Relaxed crystal structures

Ca2SiSe4 (Pnma), relaxed in HSEsol:
{"group": "Pnma", "cell": {"a": 14.048, "b": 8.513, "c": 6.483}, "sites": [["Ca", "4a", 0, 0, 0], ["Ca", "4c", 0.2271, 0.25, 0.4788], ["Si", "4c", 0.4069, 0.25, 0.9024], ["Se", "4c", 0.0571, 0.25, 0.7282], ["Se", "4c", 0.4076, 0.25, 0.2487], ["Se", "8d", 0.1698, 0.5408, 0.2611]]}

CaI2Cl4 (Imma), relaxed in HSEsol:
{"group": "Imma", "cell": {"a": 9.071, "b": 12.886, "c": 8.37}, "sites": [["Ca", "4e", 0, 0.25, 0.7543], ["I", "4a", 0, 0, 0], ["I", "4c", 0.25, 0.25, 0.25], ["Cl", "8h", 0, 0.0458, 0.7059], ["Cl", "8i", 0.2497, 0.25, 0.5533]]}

KCaICl4 (Imma), relaxed in HSEsol:
{"group": "Imma", "cell": {"a": 8.101, "b": 13.162, "c": 8.459}, "sites": [["K", "4e", 0, 0.25, 0.2497], ["Ca", "4e", 0, 0.25, 0.7487], ["I", "4a", 0, 0, 0], ["Cl", "8h", 0, 0.0437, 0.7092], ["Cl", "8i", 0.2498, 0.25, 0.531]]}

KCaBr5 (Pnma), relaxed in HSEsol:
{"group": "Pnma", "cell": {"a": 8.419, "b": 8.409, "c": 15.004}, "sites": [["Ca", "4a", 0, 0, 0], ["K", "4c", 0.055, 0.25, 0.3602], ["Br", "4c", 0.2193, 0.25, 0.0409], ["Br", "4c", 0.7777, 0.25, 0.9646], ["Br", "4c", 0.1182, 0.25, 0.798], ["Br", "8d", 0.8892, 0.0481, 0.1903]]}

KCaBrCl4 (Pnma), relaxed in HSEsol:
{"group": "Pnma", "cell": {"a": 8.002, "b": 8.057, "c": 14.27}, "sites": [["Ca", "4a", 0, 0, 0], ["K", "4c", 0.0498, 0.25, 0.3569], ["Cl", "4c", 0.2115, 0.25, 0.0463], ["Cl", "4c", 0.7799, 0.25, 0.9697], ["Br", "4c", 0.1233, 0.25, 0.7989], ["Cl", "8d", 0.8837, 0.0429, 0.1895]]}

KCaBrCl4 (Pna21), relaxed in HSEsol:
{"group": "Pna2_1", "cell": {"a": 7.838, "b": 14.416, "c": 7.933}, "sites": [["Ca", "4a", -0.012, 1.022, 0], ["K", "4a", 0.0489, 0.3593, 0.3312], ["Cl", "4a", 0.2175, 0.041, 0.2504], ["Cl", "4a", 0.7733, 0.9723, 0.2513], ["Br", "4a", 0.1142, 0.8003, 0.3018], ["Cl", "4a", 0.8695, 0.2059, 0.1002], ["Cl", "4a", 0.912, 0.1738, 0.5094]]}

NaCaBrCl4 (Pnma), relaxed in HSEsol:
{"group": "Pnma", "cell": {"a": 7.921, "b": 9.509, "c": 11.074}, "sites": [["Na", "4a", 0, 0, 0], ["Ca", "4c", 0.178, 0.25, 0.2805], ["Br", "4c", 0.9921, 0.25, 0.5208], ["Cl", "4c", 0.2857, 0.25, 0.5408], ["Cl", "4c", 0.6955, 0.25, 0.4779], ["Cl", "8d", 0.4302, 0.0602, 0.2675]]}

NaCaBr5 (Pnma), relaxed in HSEsol:
{"group": "Pnma", "cell": {"a": 8.216, "b": 10.317, "c": 11.197}, "sites": [["Na", "4a", 0, 0, 0], ["Ca", "4c", 0.1659, 0.25, 0.2875], ["Br", "4c", 0.9904, 0.25, 0.5285], ["Br", "4c", 0.291, 0.25, 0.5533], ["Br", "4c", 0.6857, 0.25, 0.4851], ["Br", "8d", 0.4173, 0.06, 0.2606]]}

NaCaBr3Cl2 (Pnma), relaxed in r2SCAN:
{"group": "Pnma", "cell": {"a": 8.186, "b": 10.331, "c": 10.406}, "sites": [["Na", "4a", 0, 0, 0], ["Ca", "4c", 0.1649, 0.25, 0.2876], ["Br", "4c", 0.9997, 0.25, 0.552], ["Br", "4c", 0.3035, 0.25, 0.5826], ["Br", "4c", 0.6873, 0.25, 0.5058], ["Cl", "8d", 0.4164, 0.0763, 0.2626]]}

LiCaBr5 (Pnma), relaxed in r2SCAN:
{"group": "Pnma", "cell": {"a": 8.309, "b": 9.275, "c": 11.212}, "sites": [["Li", "4a", 0, 0, 0], ["Ca", "4c", 0.1748, 0.25, 0.2883], ["Br", "4c", 1.0026, 0.25, 0.5267], ["Br", "4c", 0.3037, 0.25, 0.5607], ["Br", "4c", 0.6968, 0.25, 0.4817], ["Br", "8d", 0.4294, 0.0389, 0.2762]]}

LiCaBr3Cl2 (Pnma), relaxed in r2SCAN:
{"group": "Pnma", "cell": {"a": 8.189, "b": 9.555, "c": 10.138}, "sites": [["Li", "4a", 0, 0, 0], ["Ca", "4c", 0.1824, 0.25, 0.287], ["Br", "4c", 0.0109, 0.25, 0.5518], ["Br", "4c", 0.3163, 0.25, 0.5844], ["Br", "4c", 0.6985, 0.25, 0.5102], ["Cl", "8d", 0.4364, 0.0624, 0.2761]]}

LiCaBr3Cl2 (Pnma), relaxed in HSEsol:
{"group": "Pnma", "cell": {"a": 8.12, "b": 9.399, "c": 10.101}, "sites": [["Li", "4a", 0, 0, 0], ["Ca", "4c", 0.1838, 0.25, 0.2869], ["Br", "4c", 0.0097, 0.25, 0.5504], ["Br", "4c", 0.3112, 0.25, 0.5838], ["Br", "4c", 0.7001, 0.25, 0.5061], ["Cl", "8d", 0.4381, 0.0614, 0.277]]}

LiCaBr3Cl2 (P21), relaxed in HSEsol:
{"group": "P2_1", "cell": {"a": 6.692, "b": 8.156, "c": 7.529, "beta": 92.59}, "sites": [["Li", "2a", 0.4475, 0.49, 0.1581], ["Ca", "2a", 0.018, 0.1985, 0.0448], ["Br", "2a", 0.2537, 0.0163, 0.3462], ["Br", "2a", 0.2523, 0.3191, 0.3845], ["Br", "2a", 0.2186, 0.7085, 0.3016], ["Cl", "2a", 0.7826, 0.4582, 0.1324], ["Cl", "2a", 0.2409, 0.4446, 0.9076]]}

LiCaBr3Cl2 (Ima2), relaxed in HSEsol:
{"group": "Ima2", "cell": {"a": 9.802, "b": 9.823, "c": 8.17}, "sites": [["Li", "4a", 0, 0, 0.025], ["Ca", "4b", 0.25, 0.2826, 0.2161], ["Br", "4b", 0.25, 0.5564, 0.0256], ["Br", "4b", 0.25, 0.5778, 0.3249], ["Br", "4b", 0.25, 0.5214, 0.7133], ["Cl", "8c", 0.068, 0.2728, 0.4712]]}
